Relaxed surfaces of C8O15S (R3)

Miller indices refer to the conventional cell with roughly a = 7.9 Å, c = 19.3 Å. A slab's termination, or an adsorbate's site, needn't be the most stable one. Unless it was free, the lattice is the bulk crystal's, which may come from another functional.

A (10-11) slab (16 C, 30 O and 2 S atoms), relaxed in r2SCAN+rVV10 with the first 22 atoms held:
48
Lattice="7.8537 0 0 -3.9269 7.0023 0 0 0 25.6205" pbc="T T F"
O 3.927 1.278 10.788
O 0.827 3.14 10.76
O -2.83 6.748 10.839
C 3.927 2.375 11.163
C -0.065 2.538 11.194
C -1.893 6.182 11.225
C 1.893 6.182 11.224
O -0.956 1.936 11.631
O -0.966 5.604 11.617
S 3.927 3.84 11.665
O 1.887 6.219 12.385
O 1.935 1.387 13.235
O 0 3.839 14.06
O 4.932 1.965 14.193
O -2.984 5.604 14.182
C 2.016 1.444 14.392
C 0 4.938 14.437
C 5.902 1.408 14.498
C 3.927 5.041 14.558
O 6.875 0.851 14.802
O 0 6.036 14.812
O 2.98 4.475 14.917
O -1.917 3.681 6.788
O 4.973 0.687 7.662
O 1.074 4.311 7.748
O 3.917 5.969 7.84
C -1.861 3.672 7.945
C 3.995 0.171 8.011
C 1.982 3.652 8.044
C 0.047 0.097 8.093
O 0.111 1.232 8.334
O 2.891 2.985 8.323
O -0.918 6.66 8.348
O -1.806 3.662 9.107
O 1.91 6.139 10.066
O 2.081 1.503 15.549
O -1.944 3.814 16.477
O 4.919 0.796 17.143
O 1.09 4.312 17.249
O 3.918 6.144 17.266
C 3.954 0.234 17.464
C 2.059 3.74 17.539
C -1.971 3.897 17.636
O -0.926 6.671 17.804
O 3.021 3.174 17.854
C 0.026 0.077 17.95
O -1.994 3.976 18.792
S 0.051 1.317 18.888

A (10-11) slab (16 C, 30 O and 2 S atoms), relaxed in r2SCAN+rVV10 with the first 22 atoms held:
48
Lattice="7.8537 0 0 -3.9269 7.0023 0 0 0 25.518" pbc="T T F"
O 3.927 6.041 10.795
O 4.87 0.804 10.917
O 1.005 4.168 10.928
C -1.911 3.646 11.127
C 0 0.138 11.171
C 1.975 3.61 11.233
C 3.927 0.241 11.293
O 0 1.236 11.547
O 2.948 3.053 11.537
O -0.947 6.677 11.652
O -1.832 3.704 12.283
O 1.913 6.135 13.235
O 0.827 3.14 13.93
O 3.927 1.278 13.958
O -2.83 6.748 14.009
C 3.927 2.375 14.333
C -0.065 2.538 14.364
C -1.893 6.182 14.395
C 1.893 6.182 14.394
O -0.956 1.936 14.801
S 3.927 3.84 14.835
O -0.966 5.604 14.787
O 1.891 1.366 6.843
O -0.17 3.446 7.319
O 5.039 2.008 7.623
C -0.033 4.537 7.681
O 4.718 5.377 7.665
C 1.91 1.342 8
C 5.963 1.465 8.067
C 3.858 4.732 8.101
S 0.16 6.002 8.157
O 6.874 0.894 8.505
O 2.988 4.089 8.524
O 1.941 1.315 9.164
O -1.985 3.599 9.969
O 1.889 6.219 15.555
O 1.964 1.308 16.448
O -0.002 3.856 17.16
O 5.002 2.031 17.462
C 0.04 4.957 17.53
O -2.918 5.44 17.543
C 1.993 1.388 17.609
C 5.959 1.408 17.671
O 6.917 0.794 17.897
C 3.909 5.001 17.866
O 0.075 6.051 17.914
O 2.889 4.558 18.191
O 2.021 1.471 18.763

A (01-12) slab (16 C, 30 O and 2 S atoms), relaxed in r2SCAN+rVV10 with the first 24 atoms held:
48
Lattice="7.8537 0 0 0 8.0283 0 0 0 23.4847" pbc="T T F"
O 0 7.222 9.542
O 4.883 0.264 9.565
O 3.927 3.348 9.638
O 0.947 4.415 9.636
C 0 0.151 10.197
C 3.992 0.273 10.31
C 3.927 4.307 10.294
C 0 4.466 10.305
O 6.91 4.502 10.981
O 3.927 5.265 10.95
O 3.1 0.285 11.052
S 0 1.429 11.072
O 0.979 6.343 12.413
O 4.893 2.445 12.514
O 2.04 3.429 12.548
O 5.759 7.33 12.489
C 1.951 6.432 13.041
C 5.838 6.369 13.133
C 2.034 2.476 13.212
C 5.819 2.476 13.212
O 2.922 6.521 13.67
O 5.919 5.408 13.779
O 2.014 1.519 13.868
O 6.757 2.506 13.896
O 4.834 2.224 6.871
O 1.025 6.259 6.869
O 5.876 7.232 6.896
O 1.945 3.254 7.012
C 5.857 2.197 7.416
C 1.986 6.218 7.515
C 5.925 6.255 7.517
C 2.024 2.251 7.586
O 6.889 2.178 7.95
O 5.968 5.267 8.128
O 2.096 1.238 8.152
O 2.957 6.186 8.153
O 0.902 4.391 15.103
O 4.879 0.397 15.208
O 0.1 7.517 15.187
O 3.999 3.465 15.297
C 0.039 0.461 15.823
C 7.844 4.457 15.82
C 3.927 0.5 15.865
C 3.82 4.284 16.099
O 2.989 0.606 16.54
O 7.825 1.42 16.471
O 6.945 4.528 16.548
S 3.567 5.367 17.185

A (0001) slab (16 C, 30 O and 2 S atoms), relaxed in r2SCAN+rVV10 with the first 22 atoms held:
48
Lattice="7.8537 0 0 -3.9269 6.8015 0 0 0 26.0756" pbc="T T F"
O 0.956 2.852 10.838
O -1.935 4.547 10.838
O 0.979 6.203 10.838
C 3.927 2.267 11.102
C 0.065 2.244 11.267
C -2.016 5.624 11.267
C 1.951 5.736 11.267
O -0.827 1.638 11.696
O 2.922 5.267 11.696
O -2.095 6.698 11.696
S 3.927 2.267 12.65
O 0 4.534 13.425
O 5.941 0.011 14.304
O 0.966 1.651 14.304
O 4.874 5.139 14.304
C 0 4.534 14.587
C 1.893 1.093 14.724
C 5.961 1.092 14.724
C 3.927 4.616 14.724
O 2.83 0.545 15.135
O 5.967 2.179 15.135
O 2.984 4.078 15.135
O 0 0 6.873
O 4.88 0.593 7.686
O 2 2.279 7.686
O 4.9 3.93 7.686
C 0 0 8.03
C 3.949 0.005 8.05
C 1.956 3.379 8.05
C 5.875 3.418 8.05
O -0.996 2.907 8.4
O 1.907 4.486 8.4
O -0.911 6.21 8.4
O 0 0 9.195
O 3.927 2.267 9.944
O 0 4.534 15.747
O 0 0 16.877
O 4.84 0.608 17.439
O 2.033 2.306 17.439
O 4.907 3.888 17.439
C -1.936 3.428 17.782
C 1.927 3.411 17.782
C 0.01 6.765 17.782
C 0 0 18.037
O -0.938 2.963 18.144
O 1.83 4.508 18.144
O -0.892 6.132 18.144
S 0 0 19.592

A (02-21) slab (32 C, 60 O and 4 S atoms), relaxed in r2SCAN+rVV10 with the first 46 atoms held:
96
Lattice="7.8537 0 0 -3.9269 13.4428 0 0 0 28.4881" pbc="T T F"
C 0 9.733 11.09
C 2.034 3.139 11.153
C 5.819 3.14 11.153
O 0 10.877 11.285
O 2.984 10.196 11.632
O 6.757 3.452 11.763
O 1.832 13.396 11.821
O 2.014 2.543 12.149
O 0.956 5.754 12.115
O -2.948 12.467 12.164
O 3.927 4.773 12.541
C 3.927 5.915 12.737
C -1.975 12.811 12.698
C 0.065 6.074 12.788
C 1.911 12.792 12.808
S 3.927 7.442 12.998
O -1.005 13.154 13.232
O -0.827 6.395 13.457
O -1.887 9.876 13.504
O 4.874 2.261 13.798
O 1.992 12.188 13.797
O 0.966 8.968 13.884
O 0 1.293 14.246
C 0 2.438 14.442
C 3.927 2.587 14.384
C -1.893 9.287 14.505
C 1.893 9.287 14.505
O 0 3.582 14.637
O 2.984 2.901 14.984
O 2.83 9.6 15.115
O 1.832 6.101 15.173
O 4.905 5.172 15.516
O -1.913 8.691 15.501
O -2.971 11.902 15.467
O 0 10.92 15.893
C 5.878 5.516 16.05
C 0 12.063 16.089
C 3.992 12.222 16.14
C 1.911 5.497 16.16
S 3.927 0.147 16.35
O -1.005 5.859 16.584
O 3.1 12.542 16.809
O 5.967 2.581 16.856
O 1.992 4.893 17.149
O 0.947 8.409 17.15
O 0.966 1.673 17.236
O 1.844 10.971 6.821
O 4.787 9.999 7.277
C -2.073 10.289 7.796
C 1.904 10.366 7.807
O -1.07 10.594 8.3
O -1.952 7.466 8.548
O 1.961 9.746 8.79
S -0.057 1.492 8.888
O 0.908 6.399 8.869
O 0.91 12.953 8.96
C 3.872 13.394 9.097
O 3.891 12.242 9.233
C 1.931 6.64 9.359
C -1.901 6.779 9.48
C -0.02 13.301 9.56
O 2.964 6.881 9.834
O 2.966 0.213 10.141
O 2.047 3.733 10.157
O 5.998 6.078 10.406
O 4.897 2.814 10.529
O 4.913 9.664 10.457
O -0.001 8.586 10.908
C 3.946 9.938 11.038
O 3.969 7.408 17.516
C -0.033 8.692 17.706
C 1.897 1.993 17.849
C 3.905 8.542 17.761
C 6.038 2.023 17.871
O 3.836 9.671 18.023
O -1.004 8.976 18.273
O 2.841 2.304 18.449
O -2.074 12.109 18.463
O 4.859 4.533 18.773
O 1.082 11.169 18.842
O 6.095 1.458 18.883
O 0.116 3.814 19.366
C 3.948 4.882 19.405
C 1.998 11.622 19.395
C -2.013 11.578 19.495
C -0.063 4.901 19.731
O 3.05 5.243 20.042
O 2.912 12.059 19.958
S -0.316 6.349 20.236
O 0.999 0.919 20.481
O -1.953 11.048 20.524
O 4.026 0.103 20.609
C 4.031 1.228 20.901
C 0.04 1.086 21.115
O 4.029 2.347 21.203
O 6.948 1.256 21.765

A (11-23) slab (32 C, 60 O and 4 S atoms), relaxed in r2SCAN+rVV10 with the first 41 atoms held:
96
Lattice="8.0283 0 0 3.8415 13.0494 0 0 0 27.4646" pbc="T T F"
C 7.878 4.771 11.092
O 5.583 10.185 11.079
C 3.562 4.818 11.189
C 9.688 11.304 11.232
C 5.552 11.321 11.311
O 5.522 12.462 11.526
O 7.765 1.817 11.8
O 10.649 11.655 11.78
S 6.6 5.147 11.882
O 3.527 4.257 12.206
O 4.68 0.986 12.277
O 4.599 7.624 12.337
O 9.714 6.608 12.672
C 9.624 7.756 12.82
C 3.721 1.268 12.869
C 7.755 1.333 12.855
C 5.552 7.904 12.939
O 9.535 8.902 12.971
O 2.764 1.55 13.461
O 6.51 8.168 13.54
O 7.455 11.344 13.556
O 7.743 0.847 13.908
O 4.648 10.449 13.879
O 8.726 3.865 14.062
O 5.583 3.095 14.457
C 3.691 10.73 14.47
C 1.659 4.214 14.61
C 7.404 10.777 14.567
C 5.552 4.231 14.689
O 5.522 5.372 14.904
O 2.621 4.565 15.159
O 3.578 7.777 15.178
S 10.441 11.107 15.26
O 7.368 10.216 15.584
O 4.599 0.534 15.715
O 8.521 6.945 15.655
O 5.527 12.567 16.05
C 1.596 0.666 16.198
C 7.563 7.227 16.247
C 3.568 7.292 16.233
C 5.552 0.814 16.317
O 11.67 12.64 6.956
O 4.732 5.329 7.318
S 6.998 12.622 7.402
C 8.272 11.729 7.514
O 9.221 11.073 7.576
O 1.787 4.306 7.684
C 1.775 5.444 7.908
C 5.724 5.553 7.874
C 3.771 12.019 7.925
O 9.783 6.586 8.121
O 6.729 5.773 8.416
O 7.452 8.955 8.51
O 3.915 11.393 8.895
O 0.829 1.569 9.007
O 4.586 8.045 9
O 5.939 0.573 9.436
C 5.87 1.732 9.457
O 5.795 2.89 9.464
C 7.588 8.45 9.544
C 1.793 1.865 9.58
C 3.646 8.382 9.59
O 2.768 2.149 10.145
O 3.614 5.384 10.178
O 2.705 8.723 10.178
O 8.833 4.484 10.503
O 7.718 7.94 10.581
O 8.717 10.975 10.688
O 1.517 1.811 16.365
O 6.606 7.512 16.84
O 6.507 1.086 16.919
O 7.566 4.256 16.881
O 4.532 3.395 17.339
O 3.549 6.801 17.284
O 4.57 9.841 17.552
C 7.536 3.701 17.901
O 9.354 8.981 17.85
C 5.58 10.183 18.012
C 3.769 3.479 18.206
C 9.495 10.09 18.164
O 3.712 0.423 18.466
O 6.583 10.53 18.48
O 9.638 11.197 18.48
O 7.51 3.151 18.922
O 8.683 6.293 18.969
O 4.34 13.042 18.991
O 5.632 5.6 19.206
S 2.747 3.569 19.376
C 7.538 0.27 19.539
C 5.642 6.732 19.46
C 9.61 6.709 19.534
C 3.554 0.061 19.56
O 5.66 7.86 19.734
O 6.56 0.537 20.099
O 2.494 7.124 20.117
O 7.232 12.758 20.651

A (2-1-13) slab (32 C, 60 O and 4 S atoms), relaxed in r2SCAN+rVV10 with the first 45 atoms held:
96
Lattice="8.0283 0 0 -3.8415 13.0494 0 0 0 28.6961" pbc="T T F"
C 0.273 1.216 11.179
C 2.476 7.904 11.207
O 0.285 2.34 11.465
O 5.265 1.55 11.729
O 6.343 4.841 11.781
O 5.408 8.059 11.762
O 3.381 10.449 12.147
O 2.506 7.352 12.228
O 3.429 3.941 12.36
O 0.574 9.634 12.639
C 4.337 10.73 12.738
C 6.432 4.232 12.766
C 0.625 10.776 12.835
C 2.476 4.232 12.957
O 0.66 11.919 13.04
O 1.519 4.532 13.54
S -2.413 11.107 13.528
O 2.445 1.35 13.556
O 6.521 3.627 13.752
O 7.33 0.558 13.906
O -0.493 6.945 13.923
O 4.45 6.05 14.268
C 6.369 0.764 14.522
C 0.465 7.227 14.515
C 2.476 0.814 14.585
C 4.46 7.175 14.557
O 4.472 8.299 14.843
O 5.408 0.968 15.14
O 1.423 7.509 15.107
O 2.501 10.8 15.159
O 3.381 3.359 15.525
O 2.506 0.262 15.606
O -0.413 9.9 15.738
O 0.574 2.544 16.017
C 4.337 3.64 16.116
C 2.591 10.192 16.145
C 0.625 3.686 16.213
C -1.365 10.191 16.335
O 0.66 4.829 16.418
S 5.615 4.016 16.906
O -1.396 7.31 16.934
O -2.323 10.491 16.918
O 2.68 9.587 17.13
O 3.489 6.517 17.284
O 3.694 12.904 17.301
O 5.366 2.255 6.852
C 5.663 1.628 7.78
O -1.475 12.079 8.427
O 5.966 0.991 8.705
O -0.765 3.803 8.873
O 3.413 11.082 8.904
C 0.157 4.497 8.977
S 1.386 5.444 9.094
C -1.555 11.389 9.354
O 4.363 3.539 9.516
C 2.431 11.263 9.491
C 4.498 4.69 9.567
O 4.615 5.845 9.604
O 1.437 11.444 10.068
O 2.45 8.435 10.176
O -1.629 10.686 10.278
O 3.293 0.881 10.702
O -0.628 7.613 10.658
O 0.251 0.093 10.887
C 4.279 1.215 11.215
C -1.622 7.835 11.212
O 0.582 12.004 17.569
C 0.509 0.116 17.827
C 2.52 6.757 17.874
C 4.51 0.039 17.973
C -1.388 6.783 17.967
O 1.506 0.375 18.361
O 4.602 1.119 18.388
O 2.448 3.579 18.48
O 1.553 6.998 18.471
O -1.384 6.24 18.994
O -0.462 2.585 19.103
O -0.456 9.361 19.148
O 4.549 8.481 19.352
C 2.513 3.048 19.512
C 4.606 9.632 19.494
O 4.661 10.779 19.658
C 6.71 2.922 19.813
C 0.384 9.853 19.781
O 3.718 5.637 20.427
O 2.581 2.52 20.541
O 5.851 3.261 20.515
S 1.496 10.53 20.629
O 0.572 4.895 20.835
C 4.628 5.916 21.096
C 0.586 6.024 21.11
O 0.303 0.414 21.239
C -2.467 13.013 21.239
O -1.403 12.551 21.252
O 0.611 7.146 21.402
O 5.522 6.199 21.777

A (12-32) slab (40 C, 75 O and 5 S atoms), relaxed in r2SCAN+rVV10 with the first 59 atoms held:
120
Lattice="11.2309 0 0 5.2453 12.6611 0 0 0 27.7826" pbc="T T F"
O 4.893 0.94 11.038
O 10.408 1.071 10.995
O 3.325 7.242 11.1
C 5.578 0.049 11.329
C 11.092 0.181 11.285
C 8.232 6.394 11.269
C 2.699 6.319 11.423
O 7.617 5.437 11.498
O 7.739 2.182 11.649
O 2.019 2.294 11.626
O 11.508 11.819 11.619
O 13.296 5.396 11.73
O 6.023 8.438 11.73
S 6.02 11.653 11.673
O 11.703 8.668 11.778
C 8.438 2.461 12.533
C 2.649 2.529 12.572
C 5.346 8.745 12.623
C 10.961 8.935 12.628
O 9.123 2.743 13.427
O 3.281 2.764 13.516
O 10.385 5.973 13.527
O 4.669 6.103 13.484
O 4.676 9.067 13.513
O 10.217 9.199 13.48
O 14.34 12.384 13.531
O 8.817 12.274 13.589
C 11.07 5.081 13.817
C 5.353 5.213 13.774
C 13.724 11.426 13.757
C 8.191 11.351 13.911
O 13.109 10.469 13.986
O 11.755 4.19 14.108
O 13.231 7.215 14.138
O 7.511 7.326 14.114
O 6.27 0.809 14.219
S 6.266 4.025 14.162
O 7.557 10.428 14.219
O 0.719 1.04 14.266
C 13.93 7.493 15.021
C 5.593 1.116 15.111
C 11.208 1.306 15.117
C 8.141 7.561 15.061
O 3.384 7.775 15.916
O 4.923 1.438 16.002
O 10.464 1.57 15.969
O 3.356 4.755 16.019
O 8.773 7.796 16.005
O 4.646 11.005 16.015
O 10.161 11.136 15.973
O 9.064 4.645 16.078
C 2.74 3.797 16.246
C 5.331 10.113 16.306
C 10.845 10.246 16.263
C 8.438 3.723 16.4
O 2.125 2.841 16.475
O 6.016 9.222 16.597
O 7.492 12.247 16.626
S 11.759 9.057 16.651
O 5.888 11.103 6.899
C 5.156 11.488 7.709
O 15.643 11.885 8.511
O 8.971 2.243 8.586
S 11.982 6.573 8.559
O 3.422 2.459 8.701
C 11.069 7.833 8.658
O 10.383 8.762 8.709
C 2.82 1.479 8.846
O 4.688 8.753 8.806
C 8.258 1.378 8.884
O 2.224 0.49 8.972
C 5.307 7.79 8.995
O 13.068 9.981 9.149
O 7.545 0.506 9.165
O 11.772 3.318 9.232
O 5.918 6.818 9.17
O 7.549 9.649 9.182
O 6.262 3.522 9.301
C 8.246 10.034 10.024
C 11.09 3.714 10.081
C 5.511 3.865 10.113
C 13.66 10.214 10.118
O 10.41 4.125 10.93
O 4.755 4.215 10.925
O 8.934 10.43 10.874
O 8.857 7.344 11.033
O 14.257 10.446 11.088
O 11.719 5.861 16.645
O 13.073 12.392 16.641
O 7.802 2.801 16.705
O 6.179 6.127 16.695
C 11.013 6.108 17.534
C 8.133 12.583 17.535
C 13.795 12.616 17.523
C 5.462 6.341 17.58
O 9.265 0.166 18.412
O 3.524 0.256 18.445
O 4.832 3.285 18.369
O 10.315 6.367 18.423
O 8.748 9.745 18.363
O 4.744 6.554 18.468
O 10.359 3.294 18.574
O 14.732 9.486 18.565
C 5.57 2.439 18.673
C 8.127 8.819 18.683
O 2.099 4.833 18.901
C 14.037 8.636 18.945
O 6.305 1.601 18.991
O 7.509 7.897 19.024
O 7.541 4.736 19.066
O 6.025 11.075 19.114
C 11.121 2.644 19.156
O 13.331 7.799 19.326
C 2.783 4.846 19.841
S 0.92 1.791 19.951
C 8.226 4.984 19.974
C 5.269 11.167 19.994
O 3.454 4.851 20.785
O 8.898 5.22 20.887
O 15.762 11.251 20.882

A (21-31) slab (40 C, 75 O and 5 S atoms), relaxed in r2SCAN+rVV10 with the first 57 atoms held:
120
Lattice="8.0283 0 0 -3.4963 17.2903 0 0 0 28.0054" pbc="T T F"
O 3.381 16.523 11.086
O -0.758 8.055 11.206
C 2.246 8.554 11.232
C 4.337 17.161 11.235
C 0.625 17.265 11.26
S 1.083 0.722 11.434
C -1.711 8.703 11.351
O 2.445 13.731 11.427
O 5.36 9.345 11.48
O 4.127 6.356 11.899
O 0.574 16.399 12.03
O 2.335 8.947 12.32
O -0.698 13.51 12.265
O -0.838 4.792 12.383
C 0.12 5.431 12.532
C -1.659 14.12 12.488
C 2.476 14.2 12.488
C 4.115 5.431 12.599
O 5.998 1.806 12.691
O 1.078 6.07 12.681
O -2.621 14.731 12.714
O 4.502 11.78 13.044
O 4.105 4.504 13.298
O -0.806 10.165 13.636
O 2.506 14.654 13.557
O 3.084 1.697 13.756
C 6.087 2.196 13.781
C 0.151 10.803 13.785
C 4.466 10.907 13.809
C 2.131 2.345 13.901
O 1.173 2.987 14.03
O 6.287 7.373 13.977
S 1.429 11.654 13.983
O 7.968 -0.002 14.449
O 4.415 10.041 14.58
O 3.143 7.152 14.814
O 6.176 2.589 14.869
O -0.493 15.725 14.933
C 2.182 7.762 15.038
C 6.318 7.842 15.038
C 0.465 16.363 15.082
C 4.46 16.363 15.148
O -1.685 12.738 15.241
O 1.423 17.002 15.23
O 1.221 8.373 15.264
O 0.315 5.422 15.594
O 4.45 15.436 15.847
O 6.348 8.296 16.106
O 3.035 3.807 16.185
C 3.992 4.445 16.334
O 3.429 12.629 16.305
C -1.596 13.129 16.331
C 0.279 4.549 16.359
O 2.1 1.015 16.526
S 5.27 5.296 16.533
C 2.476 13.277 16.45
O 1.519 13.92 16.579
O -0.374 1.884 6.868
C 7.806 0.937 7.518
O -1.564 14.555 7.58
O 0.43 7.136 7.89
O 4.455 17.266 8.158
S 5.156 7.458 8.3
C 3.986 6.465 8.565
O 3.361 14.236 8.624
O 3.117 5.721 8.739
C 0.271 6.326 8.704
C -1.581 14.876 8.693
O 2.033 2.892 8.842
C 2.427 14.913 8.751
O 1.493 15.594 8.863
O 0.43 12.734 9.315
O 0.098 5.506 9.511
O 6.916 2.564 9.793
O -1.597 15.206 9.808
C 2.085 3.314 9.92
C 6.008 3.247 10.027
O 3.258 11.181 10.033
C 0.306 11.822 10.02
O 2.154 8.167 10.142
C 4.276 11.737 10.072
O 5.301 12.282 10.102
O 5.097 3.933 10.243
O 4.163 0.848 10.496
O 0.176 10.897 10.711
O 2.136 3.725 11.007
O 0.248 10.933 16.944
O 0.231 3.677 17.123
O 3.372 9.328 17.332
O 7.041 0.706 17.41
O -1.515 13.532 17.416
C 6.07 1.332 17.54
C 4.304 9.99 17.535
C 2.134 1.407 17.619
C 0.299 10.007 17.642
O 5.099 1.95 17.681
O 5.236 10.649 17.743
O 2.131 6.432 17.783
O 0.441 16.279 18.126
O 0.351 9.082 18.339
O 2.169 1.793 18.712
C 2.245 6.899 18.842
O 3.437 14.725 18.773
C 0.426 15.351 18.824
O -0.784 6.35 18.911
C 6.4 7.137 19.043
O 2.395 11.74 19.05
O 5.545 7.909 19.183
C 4.26 15.385 19.254
O 0.416 14.438 19.54
O -0.571 2.912 19.917
O 2.369 7.362 19.896
O -0.645 11.562 19.886
S -2.687 16.288 19.913
C 0.334 3.636 19.986
C -1.656 12.115 20.024
O 1.235 4.362 20.074
C 2.35 12.203 20.117
O 5.359 12.657 20.183
O 2.31 12.655 21.182

A (01-15) slab (32 C, 60 O and 4 S atoms), relaxed in r2SCAN+rVV10 with the first 41 atoms held:
96
Lattice="7.8537 0 0 3.9269 13.1299 0 0 0 27.7636" pbc="T T F"
C 3.927 4.038 11.233
O 9.894 11.868 11.328
C 7.918 4.1 11.387
C 5.819 10.724 11.521
C 9.888 10.723 11.521
O 9.867 9.578 11.704
O 7.027 3.794 12.063
O 7.854 7.167 12.095
O 6.757 10.458 12.152
O 4.905 1.431 12.451
O 4.874 8.133 12.548
S 3.927 4.819 12.57
O 1.832 2.291 12.942
C 1.911 1.146 13.113
C 5.878 1.243 13.057
C 7.854 7.753 13.098
C 3.927 7.893 13.175
O 1.992 0.001 13.287
O 6.849 1.055 13.664
O 3.927 10.71 13.664
O 2.984 7.636 13.801
O 7.854 8.339 14.1
O 8.81 11.667 14.142
O 8.82 5.122 14.308
C 3.927 11.295 14.665
O 5.967 5.996 14.76
C 7.918 11.358 14.819
C 1.893 4.851 14.952
C 5.961 4.851 14.953
O 5.941 3.705 15.136
O 3.927 1.295 15.527
O 7.027 11.052 15.495
O 2.83 4.586 15.584
O 4.905 8.688 15.883
O 0.947 2.261 15.98
S 3.927 12.077 16.002
O 9.686 9.549 16.374
C 3.927 1.881 16.53
C 9.764 8.404 16.545
C 5.878 8.501 16.489
C 7.854 2.021 16.607
O 7.112 8.61 6.893
O 4.64 10.439 7.322
O 4.936 3.573 7.391
C 7.51 9.592 7.354
O 1.968 4.609 7.889
S 8.058 10.922 7.957
C 5.866 3.369 8.053
C 1.967 3.469 8.102
C 3.886 10.065 8.118
O 1.96 2.325 8.302
O 6.808 3.166 8.703
O 11.677 13.017 8.796
O 3.122 9.678 8.904
O 4.819 0.812 9.189
O 8.779 7.411 9.18
C 9.795 7.139 9.668
O 5.871 8.31 9.703
C 3.878 0.544 9.814
C 7.799 0.501 9.778
O 6.002 5.996 9.829
C 5.94 7.154 9.77
O 3.932 3.453 10.233
O 2.963 6.871 10.152
O 2.938 0.256 10.432
O 8.813 4.413 10.717
O 7.846 1.116 10.764
O 4.892 11.001 10.882
O 9.843 7.26 16.727
O 6.843 8.305 17.104
O 6.91 1.762 17.232
O 7.879 4.975 17.297
O 3.919 2.463 17.534
O 4.894 5.765 17.511
O 8.809 12.373 17.953
O 1.976 0.143 18.228
C 3.997 5.457 18.181
C 7.859 5.47 18.345
C 5.978 12.125 18.391
C 9.803 12.072 18.473
O 6.044 10.98 18.566
O 3.985 8.538 18.839
O 3.105 5.158 18.86
O 10.798 11.773 18.99
O 1.04 2.804 19.253
O 8.729 9.527 19.368
O 5.715 3.565 19.641
S 7.822 6.115 19.759
C 5.788 2.428 19.854
C 2.003 2.573 19.861
C 3.831 8.997 19.897
C 7.785 9.307 20.011
O 5.872 1.293 20.085
O 2.948 2.334 20.487
O 6.856 9.094 20.671
O 3.672 9.442 20.955

A (20-25) slab (40 C, 75 O and 5 S atoms), relaxed in r2SCAN+rVV10 with the first 57 atoms held:
120
Lattice="7.8537 0 0 -3.9269 17.4377 0 0 0 28.3121" pbc="T T F"
O -3.1 15.784 11.509
O 1.887 11.538 11.572
C 0 14.923 11.601
C 2.016 6.359 11.674
O 4.932 6.917 11.682
C 3.862 15.064 11.69
O -0.979 5.656 11.837
C 5.902 6.286 11.76
O 2.971 14.343 11.874
O 1.913 1.386 11.968
O 0 8.707 12.25
S 0 16.1 12.608
O 2.095 5.986 12.77
O 5.023 1.67 12.914
C 0 9.589 13.005
O 4.87 10.303 13.015
C 1.893 1.002 13.063
C 5.961 1.001 13.063
O 6.888 0.319 13.215
C 3.927 9.641 13.156
O -1.992 13.241 13.162
O 2.98 8.981 13.281
O 0 3.113 13.431
O 0 10.471 13.76
O 4.754 4.854 14.093
O 1.887 0.608 14.156
C 0 3.994 14.185
C 3.862 4.134 14.274
C 1.975 12.794 14.344
C -1.911 12.867 14.259
O 1.005 13.425 14.266
O 2.948 12.164 14.421
O 2.971 3.413 14.458
O 5.84 7.894 14.552
O 3.927 15.215 14.834
S 0 5.171 15.192
O -1.832 12.494 15.354
O 1.097 8.178 15.498
C 2.034 7.509 15.648
C 5.82 7.51 15.647
C 3.927 16.098 15.589
O 0.943 16.811 15.599
O 5.862 2.311 15.746
C 0 16.149 15.74
O 2.961 6.827 15.799
O -0.947 15.49 15.865
O 3.927 9.621 16.016
O 3.927 16.98 16.344
O 5.814 7.116 16.74
O 0.827 11.362 16.677
C 5.943 1.937 16.843
C 3.927 10.502 16.769
C 1.975 1.864 16.928
O 1.005 2.495 16.85
C -0.065 10.642 16.859
O 2.948 1.235 17.005
O -0.956 9.921 17.043
O -1.179 5.788 6.992
O 1.112 14.849 7.924
C 6.363 5.216 7.95
O -0.715 13.419 8.01
C 0.201 14.132 7.975
O 5.878 0.543 8.089
O 4.132 6.945 8.497
C 4.123 8.068 8.776
O 6.056 4.63 8.907
C 5.973 0.006 9.11
O 1.085 0.642 9.104
S 4.105 9.587 9.12
O 0.744 9.329 9.204
C -1.916 17.387 9.201
C -0.03 8.478 9.345
O -0.994 16.686 9.279
O 1.934 12.259 9.366
O -0.812 7.627 9.468
O 3.891 2.198 9.787
O 2.148 16.904 10.136
O 0.945 3.72 10.266
O 4.963 12.573 10.353
C 0.018 3.057 10.481
C 3.924 3.107 10.506
C 1.905 11.901 10.467
O 1.936 6.743 10.583
C -1.953 11.92 10.559
O 6.942 2.394 10.691
O -1.027 11.249 10.755
O -0.005 14.043 10.848
O 3.957 4.019 11.226
O 1.921 14.439 17.149
O 3.987 4.306 17.32
S 3.903 11.62 17.847
O 6.014 1.557 17.937
C 4.033 5.158 18.109
O -0.94 13.344 18.086
C -1.876 14.03 18.09
O -2.819 14.707 18.115
C 1.838 14.053 18.241
O 1.13 5.473 18.332
O 2.022 8.587 18.296
C 0.089 4.977 18.457
O -0.952 4.479 18.585
O -0.084 16.245 18.742
O 4.077 6.005 18.9
O 0.908 0.394 19.181
O 1.764 13.663 19.332
C 3.88 17.186 19.316
C -1.775 8.205 19.429
C 2.089 8.325 19.427
O 5.13 8.873 19.416
O -0.82 7.545 19.463
O 2.934 16.531 19.468
O 0.149 10.788 19.807
C -0.101 16.673 19.82
O 4.559 3.142 20.176
C -0.345 11.659 20.398
C 5.561 2.653 20.499
O 2.152 8.073 20.556
O 6.56 2.17 20.84
O -0.845 12.517 20.996
S -0.136 17.225 21.272
